Relaxed point defects in OsHf15O32 (P1)

Each is one defect in a periodic cell, named by the atoms that it adds and removes. Nearby atoms may have rearranged, and its site needn't be the most stable one. Unless it was free, the lattice is the bulk crystal's, which may come from another functional.

Hf in place of one O atom (Hf31O63Os2, charge +5, atomic moments summing to 1 μB), loosely relaxed in r2SCAN:
96
Lattice="6.4237 7.9564 -0.0022 -0.0163 0.0104 10.3299 6.9675 -7.949 -0.019" pbc="T T T"
Hf 5.096 -3.853 0.172
Os 8.29 0.357 0.19
Hf 4.871 4.5 0.185
Os 1.633 0.122 0.289
O 3.198 -3.183 0.921
O 9.885 -3.154 0.921
O 6.821 -7.103 0.965
O 6.391 0.757 0.961
O 7.15 -4.019 1.229
O 10.157 0.195 1.197
O 5.354 -1.997 1.277
O 8.467 2.146 1.3
O 6.677 4.09 1.282
O 5.025 6.22 1.346
O 3.547 0.156 1.429
O 4.48 2.701 1.52
O 4.872 -5.199 1.625
O 1.441 -1.245 1.629
O 8.1 -1.175 1.581
Hf 9.98 -1.663 2.322
Hf 6.704 -5.718 2.437
Hf 3.324 -1.822 2.391
Hf 6.568 2.258 2.385
Hf 6.85 -2.238 2.783
Hf 9.933 1.722 2.794
Hf 6.493 5.699 2.814
Hf 3.392 1.647 3.054
O 8.732 -2.802 3.459
O 11.851 1.139 3.483
O 8.416 5.133 3.495
O 5.269 1.182 3.571
O 8.364 -6.044 3.684
O 4.848 -2.105 3.798
O 11.496 -2.094 3.82
O 8.003 1.897 3.832
O 6.571 -4.085 3.88
O 9.729 -0.103 3.882
O 6.269 3.871 3.891
O 3.102 -0.145 4.022
O 6.978 -0.826 4.236
O 10.155 3.155 4.217
O 6.665 7.125 4.226
O 3.513 3.146 4.33
Hf 8.555 -4.174 4.902
Hf 11.679 -0.264 4.927
Hf 5.112 -0.319 4.985
Hf 8.253 3.728 4.965
Hf 5.042 -3.705 5.317
Hf 1.486 0.209 5.361
Hf 8.261 0.3 5.38
Hf 4.825 4.343 5.371
O 6.584 -7.107 6.024
O 3.142 -3.112 6.067
O 9.855 -3.116 6.08
O 6.344 0.821 6.175
O 7.034 -3.846 6.372
O 5.297 -1.878 6.437
O 10.237 0.167 6.412
O 1.719 2.107 6.438
O 6.769 4.14 6.443
O 3.592 0.128 6.493
O 8.475 2.144 6.503
O 5.031 6.132 6.505
O 4.875 -5.115 6.798
O 8.13 -1.156 6.754
O 4.67 2.86 6.795
O 1.447 -1.098 6.857
Hf 6.693 -5.68 7.45
Hf 3.339 -1.765 7.543
Hf 10.043 -1.644 7.496
Hf 3.307 1.765 7.567
Hf 6.562 2.307 7.551
Hf 6.843 -2.297 7.81
Hf 9.954 1.736 7.971
Hf 6.558 5.778 7.97
O 8.732 -2.758 8.591
O 11.915 1.263 8.694
O 8.448 5.174 8.676
O 4.951 -2.209 8.919
O 5.115 1.256 8.869
O 6.644 -4.137 9.009
O 11.573 -1.955 9.023
O 8.001 1.88 9.031
O 9.775 -0.069 9.069
O 6.302 3.948 9.077
O 7.12 -0.816 9.323
O 3.224 -0.238 9.311
O 1.738 1.854 9.254
O 3.58 3.385 9.308
O 10.141 3.173 9.373
O 6.698 7.292 9.383
Hf 8.529 -4.049 10.009
Hf 5.344 -0.61 10.122
Hf 11.757 -0.136 10.116
Hf 8.255 3.746 10.12
Hf 3.687 1.652 10.304

Os in place of one Hf atom (Hf29O64Os3, charge +2), loosely relaxed in r2SCAN:
96
Lattice="6.4237 7.9564 -0.0022 -0.0163 0.0104 10.3299 6.9675 -7.949 -0.019" pbc="T T T"
Hf 5.09 -3.708 0.193
Os 1.589 0.318 0.219
Os 8.305 0.301 0.22
Hf 4.82 4.227 0.217
O 6.723 -7.121 0.87
O 3.175 -3.124 0.884
O 9.892 -3.142 0.946
O 6.482 0.767 0.953
O 3.487 0.136 1.191
O 10.18 0.126 1.224
O 7.068 -3.833 1.251
O 5.325 -1.836 1.317
O 11.9 -1.816 1.34
O 1.831 2.114 1.298
O 8.541 2.082 1.285
O 6.779 4.109 1.257
O 8.27 -1.161 1.549
O 4.659 2.783 1.639
O 4.924 -5.126 1.651
O 1.4 -1.11 1.673
Hf 3.299 -1.721 2.349
Os 9.999 -1.661 2.298
Hf 6.84 -5.686 2.357
Hf 6.554 2.273 2.391
Hf 6.775 -2.258 2.782
Hf 3.322 1.722 2.797
Hf 10.039 1.748 2.808
Hf 6.534 5.716 2.79
O 8.8 -2.751 3.411
O 5.242 1.117 3.448
O 11.95 1.122 3.425
O 8.454 5.104 3.451
O 8.318 -6.056 3.817
O 4.841 -2.103 3.816
O 11.502 -2.113 3.762
O 9.785 -0.143 3.835
O 8.07 1.894 3.83
O 6.629 -4.031 3.886
O 3.089 -0.104 3.897
O 6.305 3.865 3.908
O 7.008 -0.836 4.197
O 3.503 3.127 4.256
O 10.224 3.124 4.269
O 6.713 7.07 4.288
Hf 8.58 -4.224 4.942
Hf 5.06 -0.27 4.939
Hf 11.76 -0.283 4.906
Hf 8.286 3.725 4.957
Hf 5.084 -3.691 5.39
Hf 1.585 0.28 5.381
Hf 8.284 0.279 5.361
Hf 4.809 4.242 5.382
O 6.627 -7.069 6.013
O 3.164 -3.086 6.039
O 9.857 -3.106 6.042
O 6.369 0.861 6.038
O 7.06 -3.842 6.413
O 3.569 0.128 6.427
O 10.261 0.124 6.384
O 6.784 4.1 6.425
O 5.326 -1.86 6.479
O 1.821 2.129 6.504
O 8.516 2.113 6.507
O 5.045 6.079 6.472
O 8.118 -1.122 6.82
O 4.894 -5.087 6.864
O 1.415 -1.101 6.866
O 4.622 2.843 6.86
Hf 6.807 -5.697 7.508
Hf 3.336 -1.702 7.527
Hf 10.039 -1.708 7.505
Hf 6.534 2.253 7.527
Hf 6.845 -2.242 7.94
Hf 3.311 1.717 7.994
Hf 10.013 1.719 7.97
Hf 6.563 5.7 7.952
O 8.744 -2.83 8.631
O 11.942 1.102 8.617
O 8.474 5.095 8.612
O 5.241 1.127 8.669
O 8.311 -6.108 9.019
O 11.576 -2.065 8.98
O 4.899 -2.036 9.002
O 8.049 1.824 9.041
O 6.586 -4.082 9.062
O 3.063 -0.132 9.103
O 9.772 -0.135 9.091
O 6.314 3.855 9.068
O 7.087 -0.767 9.436
O 10.203 3.138 9.414
O 3.495 3.156 9.437
O 6.769 7.089 9.503
Hf 8.542 -4.227 10.105
Hf 5.057 -0.265 10.116
Hf 11.77 -0.278 10.074
Hf 8.277 3.724 10.096

Os in place of one Hf atom (Hf29O64Os3, charge -2, atomic moments summing to 2 μB), loosely relaxed in r2SCAN:
96
Lattice="6.4237 7.9564 -0.0022 -0.0163 0.0104 10.3299 6.9675 -7.949 -0.019" pbc="T T T"
Os 8.125 0.392 0.056
Hf 5.101 -3.701 0.217
Os 1.603 0.347 0.21
Hf 4.828 4.273 0.273
O 6.754 -7.106 0.913
O 3.178 -3.122 0.876
O 9.876 -3.031 0.907
O 6.315 0.888 0.864
O 5.333 6.046 1.143
O 3.525 0.169 1.205
O 7.067 -3.831 1.252
O 5.312 -1.842 1.298
O 8.578 2.095 1.268
O 1.857 2.161 1.326
O 6.838 4.018 1.275
O 10.535 0.116 1.414
O 8.088 -0.992 1.527
O 4.934 -5.124 1.659
O 1.466 -1.109 1.694
O 4.636 2.873 1.736
Hf 3.336 -1.718 2.336
Hf 6.837 -5.672 2.382
Os 9.742 -1.583 2.423
Hf 6.571 2.237 2.362
Hf 10.04 1.658 2.727
Hf 6.549 5.721 2.737
Hf 6.954 -2.211 2.763
Hf 3.325 1.722 2.803
O 8.705 -3.036 3.448
O 5.251 1.076 3.432
O 8.482 5.095 3.436
O 11.973 1.157 3.507
O 11.52 -2.083 3.734
O 8.325 -6.111 3.833
O 4.862 -2.101 3.816
O 8.052 1.864 3.805
O 6.554 -4.129 3.908
O 3.101 -0.126 3.904
O 6.314 3.857 3.9
O 9.757 -0.118 3.953
O 10.202 3.092 4.248
O 7.025 -0.856 4.272
O 3.525 3.045 4.333
O 6.726 7.071 4.28
Hf 5.067 -0.295 4.928
Hf 11.764 -0.294 4.891
Hf 8.286 3.708 4.913
Hf 8.55 -4.28 4.967
Hf 5.077 -3.733 5.341
Hf 4.799 4.28 5.342
Hf 1.594 0.26 5.383
Hf 8.292 0.297 5.407
O 3.153 -3.104 6.016
O 9.84 -3.066 6.011
O 6.344 0.893 6.03
O 6.641 -7.106 6.057
O 7.048 -3.884 6.419
O 3.58 0.11 6.415
O 10.274 0.135 6.425
O 6.775 4.118 6.402
O 5.318 -1.886 6.466
O 1.827 2.081 6.529
O 8.525 2.128 6.462
O 5.043 6.091 6.476
O 1.421 -1.133 6.839
O 4.891 -5.104 6.864
O 8.101 -1.097 6.856
O 4.593 2.906 6.875
Hf 6.798 -5.726 7.547
Hf 3.329 -1.728 7.508
Hf 10.036 -1.689 7.526
Hf 6.513 2.303 7.49
Hf 6.81 -2.279 7.937
Hf 3.316 1.736 8.013
Hf 10.021 1.708 8.004
Hf 6.544 5.738 7.987
O 8.739 -2.859 8.586
O 5.239 1.15 8.632
O 8.459 5.096 8.611
O 11.945 1.127 8.677
O 8.02 1.941 8.905
O 8.335 -6.078 9.014
O 4.814 -2.123 8.971
O 11.551 -2.048 8.959
O 6.581 -4.09 9.079
O 3.097 -0.135 9.062
O 9.778 -0.105 9.111
O 6.293 3.906 9.085
O 6.937 -0.886 9.372
O 10.207 3.135 9.428
O 6.804 7.17 9.42
O 3.505 3.159 9.462
Hf 8.588 -4.174 10.14
Hf 5.03 -0.291 10.076
Hf 8.277 3.704 10.106
Hf 11.739 -0.305 10.199

Os in place of one Hf atom (Hf29O64Os3, charge +1, atomic moments summing to 1 μB), loosely relaxed in r2SCAN:
96
Lattice="6.4237 7.9564 -0.0022 -0.0163 0.0104 10.3299 6.9675 -7.949 -0.019" pbc="T T T"
Hf 5.09 -3.71 0.196
Os 1.591 0.326 0.213
Os 8.298 0.313 0.207
Hf 4.81 4.232 0.224
O 6.707 -7.128 0.892
O 3.174 -3.126 0.881
O 9.885 -3.14 0.919
O 6.47 0.771 0.957
O 7.059 -3.844 1.248
O 3.506 0.145 1.201
O 10.189 0.139 1.22
O 5.322 -1.844 1.314
O 11.906 -1.821 1.342
O 1.835 2.127 1.305
O 8.536 2.106 1.287
O 6.775 4.11 1.258
O 8.253 -1.182 1.551
O 4.657 2.79 1.647
O 4.918 -5.127 1.654
O 1.4 -1.124 1.684
Hf 3.292 -1.716 2.338
Os 10 -1.662 2.311
Hf 6.838 -5.695 2.35
Hf 6.554 2.272 2.384
Hf 6.791 -2.254 2.772
Hf 3.318 1.718 2.791
Hf 10.032 1.738 2.798
Hf 6.541 5.722 2.79
O 8.792 -2.779 3.411
O 11.945 1.127 3.44
O 5.245 1.119 3.454
O 8.459 5.103 3.456
O 8.316 -6.059 3.818
O 4.838 -2.098 3.814
O 11.519 -2.109 3.782
O 9.785 -0.144 3.844
O 8.068 1.889 3.829
O 6.623 -4.034 3.884
O 3.088 -0.103 3.898
O 6.311 3.861 3.91
O 7.009 -0.84 4.204
O 3.505 3.122 4.257
O 10.221 3.122 4.265
O 6.717 7.076 4.294
Hf 8.578 -4.222 4.935
Hf 5.061 -0.273 4.933
Hf 11.763 -0.282 4.909
Hf 8.288 3.724 4.955
Hf 5.084 -3.691 5.383
Hf 1.589 0.282 5.385
Hf 8.286 0.278 5.364
Hf 4.81 4.244 5.379
O 6.631 -7.072 6.023
O 3.164 -3.087 6.037
O 9.857 -3.102 6.038
O 6.37 0.86 6.04
O 7.06 -3.844 6.408
O 3.574 0.126 6.42
O 10.264 0.124 6.386
O 6.787 4.101 6.423
O 5.327 -1.862 6.48
O 1.827 2.126 6.497
O 8.519 2.111 6.501
O 5.047 6.078 6.482
O 8.118 -1.12 6.822
O 4.894 -5.087 6.86
O 1.417 -1.101 6.866
O 4.622 2.845 6.857
Hf 6.813 -5.693 7.51
Hf 3.339 -1.7 7.531
Hf 10.04 -1.707 7.509
Hf 6.533 2.257 7.525
Hf 6.842 -2.239 7.947
Hf 3.31 1.713 7.997
Hf 10.016 1.718 7.974
Hf 6.564 5.707 7.963
O 8.742 -2.836 8.618
O 11.946 1.114 8.626
O 8.475 5.094 8.609
O 5.247 1.136 8.671
O 8.319 -6.096 8.999
O 4.888 -2.051 9
O 11.57 -2.066 8.985
O 8.049 1.838 9.026
O 6.582 -4.078 9.06
O 3.083 -0.136 9.083
O 9.784 -0.134 9.083
O 6.312 3.86 9.069
O 7.064 -0.79 9.439
O 10.202 3.138 9.415
O 3.501 3.154 9.433
O 6.762 7.091 9.494
Hf 8.548 -4.226 10.107
Hf 5.058 -0.267 10.114
Hf 11.769 -0.275 10.086
Hf 8.272 3.723 10.098

Os in place of one Hf atom (Hf29O64Os3, charge -1, atomic moments summing to 2.9 μB), loosely relaxed in r2SCAN:
96
Lattice="6.4237 7.9564 -0.0022 -0.0163 0.0104 10.3299 6.9675 -7.949 -0.019" pbc="T T T"
Os 8.13 0.342 0.097
Hf 5.092 -3.709 0.199
Os 1.606 0.354 0.205
Hf 4.851 4.263 0.262
O 6.754 -7.101 0.905
O 3.176 -3.132 0.874
O 9.893 -3.01 0.925
O 6.327 0.861 0.882
O 5.328 6.041 1.143
O 3.511 0.174 1.194
O 7.061 -3.823 1.26
O 5.3 -1.84 1.297
O 8.581 2.064 1.27
O 1.856 2.17 1.322
O 6.845 4.009 1.272
O 10.53 0.068 1.437
O 8.106 -1.041 1.559
O 4.93 -5.132 1.651
O 1.457 -1.106 1.685
O 4.642 2.864 1.718
Hf 3.31 -1.714 2.327
Hf 6.838 -5.68 2.371
Os 9.808 -1.609 2.416
Hf 6.571 2.238 2.371
Hf 10.046 1.669 2.741
Hf 6.552 5.716 2.739
Hf 6.811 -2.234 2.778
Hf 3.325 1.732 2.798
O 5.243 1.095 3.444
O 8.481 5.094 3.439
O 8.682 -2.897 3.467
O 11.974 1.166 3.51
O 11.55 -2.092 3.735
O 8.323 -6.075 3.83
O 4.848 -2.1 3.807
O 8.062 1.861 3.81
O 6.564 -4.082 3.898
O 9.769 -0.151 3.929
O 3.096 -0.113 3.899
O 6.322 3.849 3.903
O 7.007 -0.846 4.245
O 10.207 3.092 4.248
O 3.509 3.094 4.298
O 6.733 7.083 4.27
Hf 5.057 -0.282 4.933
Hf 11.777 -0.298 4.895
Hf 8.286 3.705 4.92
Hf 8.557 -4.249 4.962
Hf 4.808 4.278 5.345
Hf 5.068 -3.737 5.363
Hf 1.595 0.271 5.382
Hf 8.286 0.288 5.396
O 3.156 -3.108 6.02
O 9.846 -3.069 6.02
O 6.349 0.883 6.034
O 6.644 -7.103 6.055
O 7.048 -3.881 6.413
O 3.577 0.119 6.416
O 10.27 0.129 6.419
O 6.781 4.112 6.406
O 5.316 -1.882 6.462
O 1.828 2.101 6.52
O 8.521 2.116 6.476
O 5.051 6.088 6.471
O 1.422 -1.131 6.831
O 8.101 -1.103 6.85
O 4.892 -5.107 6.869
O 4.602 2.893 6.861
Hf 6.801 -5.726 7.544
Hf 3.325 -1.724 7.508
Hf 10.042 -1.691 7.524
Hf 6.52 2.294 7.497
Hf 6.811 -2.275 7.931
Hf 3.315 1.745 8.009
Hf 10.018 1.694 8.002
Hf 6.554 5.735 7.981
O 8.738 -2.847 8.598
O 5.237 1.152 8.641
O 8.464 5.09 8.609
O 11.945 1.118 8.667
O 8.012 1.888 8.943
O 8.334 -6.067 9.017
O 4.815 -2.119 8.972
O 11.562 -2.049 8.955
O 6.585 -4.087 9.077
O 3.09 -0.127 9.057
O 9.782 -0.114 9.132
O 6.302 3.892 9.08
O 6.937 -0.889 9.381
O 10.202 3.123 9.425
O 6.808 7.169 9.419
O 3.499 3.177 9.458
Hf 8.579 -4.169 10.136
Hf 5.019 -0.284 10.07
Hf 8.277 3.697 10.101
Hf 11.761 -0.308 10.185

Os in place of one Hf atom (Hf29O64Os3, charge -3, atomic moments summing to 1 μB), loosely relaxed in r2SCAN:
96
Lattice="6.4237 7.9564 -0.0022 -0.0163 0.0104 10.3299 6.9675 -7.949 -0.019" pbc="T T T"
Os 8.002 0.395 0.021
Hf 5.106 -3.698 0.214
Os 1.592 0.34 0.199
Hf 4.814 4.279 0.285
O 6.748 -7.101 0.911
O 3.18 -3.125 0.879
O 9.856 -3.008 0.866
O 6.229 0.94 0.934
O 5.339 6.047 1.143
O 7.073 -3.828 1.244
O 3.563 0.168 1.231
O 5.328 -1.848 1.286
O 8.577 2.092 1.266
O 1.861 2.175 1.326
O 6.838 4.024 1.281
O 8.054 -0.934 1.472
O 10.587 0.104 1.458
O 4.935 -5.125 1.661
O 1.469 -1.106 1.698
O 4.621 2.915 1.773
Hf 3.353 -1.707 2.321
Hf 6.837 -5.666 2.38
Os 9.72 -1.57 2.421
Hf 6.568 2.258 2.389
Hf 7.026 -2.178 2.73
Hf 10.034 1.638 2.714
Hf 6.551 5.726 2.739
Hf 3.324 1.718 2.795
O 8.735 -3.04 3.446
O 8.485 5.1 3.434
O 5.245 1.104 3.471
O 11.982 1.17 3.524
O 11.532 -2.079 3.747
O 8.328 -6.12 3.829
O 4.854 -2.097 3.813
O 8.049 1.871 3.813
O 6.565 -4.128 3.901
O 3.102 -0.128 3.911
O 6.319 3.87 3.914
O 9.762 -0.107 3.976
O 10.201 3.095 4.239
O 7.023 -0.848 4.27
O 3.523 3.04 4.344
O 6.731 7.072 4.285
Hf 5.068 -0.299 4.924
Hf 11.756 -0.295 4.888
Hf 8.296 3.716 4.912
Hf 8.556 -4.285 4.957
Hf 5.079 -3.737 5.32
Hf 4.789 4.29 5.339
Hf 1.6 0.256 5.388
Hf 8.294 0.298 5.408
O 3.154 -3.104 6.019
O 9.838 -3.061 6.006
O 6.348 0.89 6.037
O 6.644 -7.116 6.062
O 7.048 -3.908 6.402
O 3.585 0.104 6.418
O 10.272 0.138 6.436
O 6.775 4.125 6.404
O 5.317 -1.893 6.454
O 1.833 2.074 6.525
O 8.528 2.131 6.463
O 5.04 6.094 6.486
O 1.422 -1.131 6.85
O 8.098 -1.11 6.845
O 4.89 -5.105 6.862
O 4.591 2.911 6.876
Hf 6.797 -5.737 7.543
Hf 3.336 -1.733 7.526
Hf 10.027 -1.686 7.535
Hf 6.514 2.312 7.479
Hf 6.8 -2.322 7.906
Hf 3.321 1.724 8.017
Hf 10.019 1.702 8.015
Hf 6.538 5.736 7.996
O 8.743 -2.898 8.551
O 5.253 1.156 8.62
O 8.455 5.088 8.615
O 11.947 1.121 8.676
O 8.006 1.955 8.895
O 8.34 -6.09 8.998
O 4.8 -2.172 8.962
O 11.54 -2.052 8.963
O 6.583 -4.116 9.076
O 3.132 -0.139 9.066
O 9.772 -0.097 9.124
O 6.284 3.909 9.096
O 6.928 -0.962 9.315
O 10.203 3.122 9.44
O 6.794 7.16 9.418
O 3.511 3.139 9.472
Hf 8.589 -4.179 10.133
Hf 5.108 -0.268 10.078
Hf 8.275 3.699 10.118
Hf 11.723 -0.305 10.209

Os in place of one O atom (Hf30O63Os3, charge +2), loosely relaxed in r2SCAN:
96
Lattice="6.4237 7.9564 -0.0022 -0.0163 0.0104 10.3299 6.9675 -7.949 -0.019" pbc="T T T"
Os 1.477 0.394 0.052
Hf 5.094 -3.78 0.185
Os 8.305 0.35 0.207
Hf 4.861 4.383 0.221
Os 3.29 1.591 0.51
O 3.173 -3.11 0.839
O 9.878 -3.1 0.849
O 6.724 -7.007 0.907
O 6.487 0.813 0.937
O 10.202 0.187 1.192
O 7.157 -4.01 1.256
O 5.388 -2.003 1.275
O 8.521 2.171 1.305
O 6.758 4.138 1.253
O 5.059 6.174 1.3
O 1.524 -0.992 1.6
O 4.035 0.095 1.557
O 4.635 2.809 1.643
O 4.862 -5.098 1.702
O 8.12 -1.125 1.657
Hf 3.363 -1.766 2.323
Hf 9.997 -1.697 2.325
Hf 6.589 2.288 2.388
Hf 6.706 -5.692 2.46
Hf 6.848 -2.234 2.777
Hf 9.953 1.723 2.795
Hf 6.586 5.794 2.75
Hf 3.428 1.659 3.083
O 8.743 -2.847 3.431
O 8.458 5.141 3.418
O 11.867 1.118 3.466
O 5.335 1.229 3.646
O 8.371 -6.043 3.682
O 4.859 -2.096 3.8
O 11.535 -2.077 3.791
O 8.034 1.894 3.834
O 6.576 -4.093 3.909
O 9.749 -0.112 3.887
O 6.317 3.929 3.879
O 3.117 -0.146 4.016
O 10.174 3.136 4.241
O 6.705 7.136 4.238
O 6.999 -0.865 4.274
O 3.524 3.185 4.323
Hf 8.562 -4.205 4.935
Hf 11.715 -0.284 4.926
Hf 8.265 3.744 4.941
Hf 5.098 -0.317 4.99
Hf 5.048 -3.696 5.348
Hf 1.559 0.235 5.4
Hf 8.277 0.293 5.383
Hf 4.827 4.292 5.385
O 6.608 -7.073 5.998
O 3.134 -3.07 5.998
O 9.848 -3.053 6.02
O 6.363 0.826 6.126
O 7.054 -3.835 6.402
O 10.253 0.149 6.402
O 1.827 2.097 6.397
O 6.75 4.092 6.414
O 5.308 -1.88 6.473
O 3.579 0.107 6.465
O 8.496 2.139 6.487
O 5.038 6.112 6.49
O 4.854 -5.07 6.831
O 1.402 -1.134 6.836
O 8.115 -1.105 6.837
O 4.588 2.867 6.894
Hf 6.766 -5.677 7.442
Hf 10.029 -1.671 7.498
Hf 6.514 2.251 7.545
Hf 3.336 -1.748 7.551
Hf 6.82 -2.243 7.913
Hf 3.31 1.624 7.88
Hf 6.54 5.689 7.93
Hf 9.979 1.735 7.961
O 8.747 -2.842 8.573
O 11.926 1.179 8.626
O 8.433 5.054 8.579
O 5.218 1.113 8.692
O 8.281 -6.06 8.835
O 6.577 -4.067 9.044
O 4.902 -2.119 8.968
O 11.525 -2.074 8.995
O 3.064 -0.273 9.046
O 8.024 1.856 9.013
O 9.789 -0.11 9.061
O 6.261 3.873 9.083
O 7.088 -0.851 9.447
O 10.175 3.131 9.41
O 6.673 7.134 9.358
O 3.44 3.097 9.498
Hf 8.487 -4.134 10.025
Hf 5.184 -0.386 10.12
Hf 11.723 -0.209 10.065
Hf 8.263 3.721 10.097

Os in place of one O atom (Hf30O63Os3, charge +4), loosely relaxed in r2SCAN:
96
Lattice="6.4237 7.9564 -0.0022 -0.0163 0.0104 10.3299 6.9675 -7.949 -0.019" pbc="T T T"
Hf 5.089 -3.756 0.179
Os 1.63 0.061 0.156
Os 8.29 0.333 0.202
Hf 4.9 4.452 0.192
Os 3.122 1.879 0.289
O 3.193 -3.196 0.915
O 9.916 -3.064 0.903
O 6.438 0.779 0.934
O 6.888 -7.141 1.007
O 10.179 0.181 1.206
O 7.101 -3.933 1.265
O 5.297 -1.889 1.286
O 3.477 0.192 1.331
O 8.499 2.131 1.291
O 6.698 4.069 1.278
O 5.064 6.195 1.341
O 1.439 -1.32 1.549
O 4.542 2.669 1.454
O 4.892 -5.185 1.616
O 8.11 -1.147 1.62
Hf 6.704 -5.705 2.441
Hf 3.315 -1.804 2.366
Hf 9.996 -1.663 2.369
Hf 6.588 2.243 2.364
Hf 6.819 -2.222 2.771
Hf 9.958 1.727 2.789
Hf 6.521 5.712 2.821
Hf 3.371 1.685 3.03
O 8.725 -2.821 3.454
O 11.874 1.134 3.477
O 5.256 1.158 3.503
O 8.441 5.115 3.477
O 8.361 -6.037 3.701
O 4.835 -2.112 3.803
O 11.521 -2.086 3.827
O 8.025 1.89 3.813
O 6.573 -4.086 3.897
O 9.757 -0.096 3.892
O 6.273 3.864 3.888
O 3.095 -0.132 3.967
O 6.983 -0.843 4.248
O 10.18 3.134 4.227
O 6.709 7.128 4.247
O 3.519 3.158 4.315
Hf 8.555 -4.184 4.936
Hf 11.73 -0.262 4.942
Hf 5.094 -0.311 4.964
Hf 8.269 3.712 4.954
Hf 5.059 -3.706 5.338
Hf 1.548 0.243 5.408
Hf 8.274 0.297 5.368
Hf 4.818 4.302 5.393
O 6.622 -7.076 6.029
O 3.148 -3.131 6.039
O 9.852 -3.065 6.044
O 6.352 0.874 6.062
O 7.058 -3.829 6.4
O 5.308 -1.872 6.447
O 3.58 0.108 6.449
O 10.272 0.164 6.415
O 6.768 4.128 6.425
O 1.795 2.096 6.516
O 8.505 2.131 6.496
O 5.046 6.117 6.501
O 4.911 -5.111 6.825
O 8.121 -1.088 6.812
O 1.432 -1.117 6.864
O 4.625 2.87 6.859
Hf 6.759 -5.659 7.478
Hf 3.36 -1.778 7.537
Hf 10.048 -1.64 7.496
Hf 6.554 2.264 7.529
Hf 3.4 1.634 7.814
Hf 6.832 -2.239 7.875
Hf 6.562 5.698 7.917
Hf 9.991 1.732 7.972
O 8.744 -2.745 8.584
O 5.245 1.119 8.65
O 8.444 5.095 8.627
O 11.974 1.212 8.696
O 6.633 -4.102 9.035
O 4.95 -2.149 8.953
O 11.591 -1.987 9.019
O 8.031 1.86 9.02
O 3.173 -0.363 9.114
O 9.799 -0.082 9.085
O 6.288 3.902 9.073
O 1.62 1.803 9.192
O 7.077 -0.833 9.423
O 10.182 3.166 9.38
O 3.509 3.329 9.363
O 6.711 7.214 9.414
Hf 8.489 -3.949 10.092
Hf 5.174 -0.372 10.074
Hf 11.742 -0.162 10.137
Hf 8.27 3.711 10.104

Os in place of one O atom (Hf30O63Os3, charge +1, atomic moments summing to 1 μB), loosely relaxed in r2SCAN:
96
Lattice="6.4237 7.9564 -0.0022 -0.0163 0.0104 10.3299 6.9675 -7.949 -0.019" pbc="T T T"
Os 1.503 0.407 0.085
Hf 5.099 -3.776 0.19
Os 8.294 0.35 0.207
Hf 4.856 4.391 0.216
Os 3.355 1.695 0.481
O 3.177 -3.111 0.839
O 9.868 -3.101 0.848
O 6.695 -7.023 0.913
O 6.472 0.826 0.938
O 10.193 0.184 1.193
O 6.781 4.144 1.249
O 7.161 -4.019 1.254
O 5.391 -2.004 1.28
O 8.523 2.17 1.307
O 5.048 6.175 1.305
O 3.979 0.064 1.54
O 1.498 -1.022 1.627
O 4.862 -5.096 1.707
O 8.114 -1.124 1.661
O 4.662 2.875 1.689
Hf 3.351 -1.758 2.321
Hf 9.997 -1.701 2.317
Hf 6.714 -5.711 2.442
Hf 6.592 2.296 2.389
Hf 6.59 5.789 2.747
Hf 6.844 -2.242 2.778
Hf 9.958 1.72 2.797
Hf 3.419 1.643 3.039
O 8.743 -2.85 3.43
O 8.455 5.131 3.432
O 11.869 1.115 3.47
O 5.328 1.207 3.619
O 8.368 -6.05 3.674
O 4.858 -2.099 3.805
O 11.529 -2.081 3.792
O 8.037 1.89 3.837
O 6.576 -4.099 3.908
O 9.751 -0.114 3.889
O 6.316 3.915 3.886
O 3.113 -0.153 4.016
O 10.178 3.13 4.248
O 6.702 7.127 4.248
O 7 -0.873 4.277
O 3.522 3.166 4.313
Hf 8.564 -4.217 4.929
Hf 11.718 -0.292 4.928
Hf 8.267 3.743 4.946
Hf 5.091 -0.315 4.984
Hf 5.054 -3.696 5.351
Hf 1.565 0.236 5.397
Hf 8.278 0.288 5.385
Hf 4.823 4.277 5.383
O 6.608 -7.075 5.999
O 3.138 -3.073 6.002
O 9.844 -3.063 6.021
O 6.365 0.83 6.113
O 7.054 -3.836 6.4
O 10.253 0.141 6.405
O 1.826 2.094 6.393
O 6.754 4.092 6.414
O 5.311 -1.878 6.479
O 3.581 0.11 6.464
O 8.498 2.133 6.491
O 5.036 6.103 6.491
O 4.854 -5.071 6.831
O 1.407 -1.13 6.836
O 8.111 -1.103 6.843
O 4.596 2.853 6.873
Hf 6.774 -5.676 7.443
Hf 10.024 -1.683 7.506
Hf 6.51 2.254 7.54
Hf 3.342 -1.741 7.555
Hf 6.818 -2.238 7.934
Hf 3.303 1.627 7.91
Hf 6.541 5.705 7.944
Hf 9.982 1.733 7.965
O 8.731 -2.837 8.582
O 11.925 1.182 8.62
O 8.441 5.052 8.575
O 5.225 1.121 8.689
O 8.284 -6.053 8.827
O 6.573 -4.074 9.046
O 4.9 -2.122 8.977
O 11.515 -2.068 8.991
O 3.079 -0.28 9.045
O 8.025 1.858 9.014
O 9.786 -0.108 9.062
O 6.271 3.878 9.081
O 10.179 3.127 9.415
O 3.481 3.189 9.411
O 6.665 7.129 9.362
O 7.07 -0.838 9.453
Hf 8.5 -4.18 10.016
Hf 5.135 -0.368 10.14
Hf 11.746 -0.205 10.062
Hf 8.264 3.727 10.097
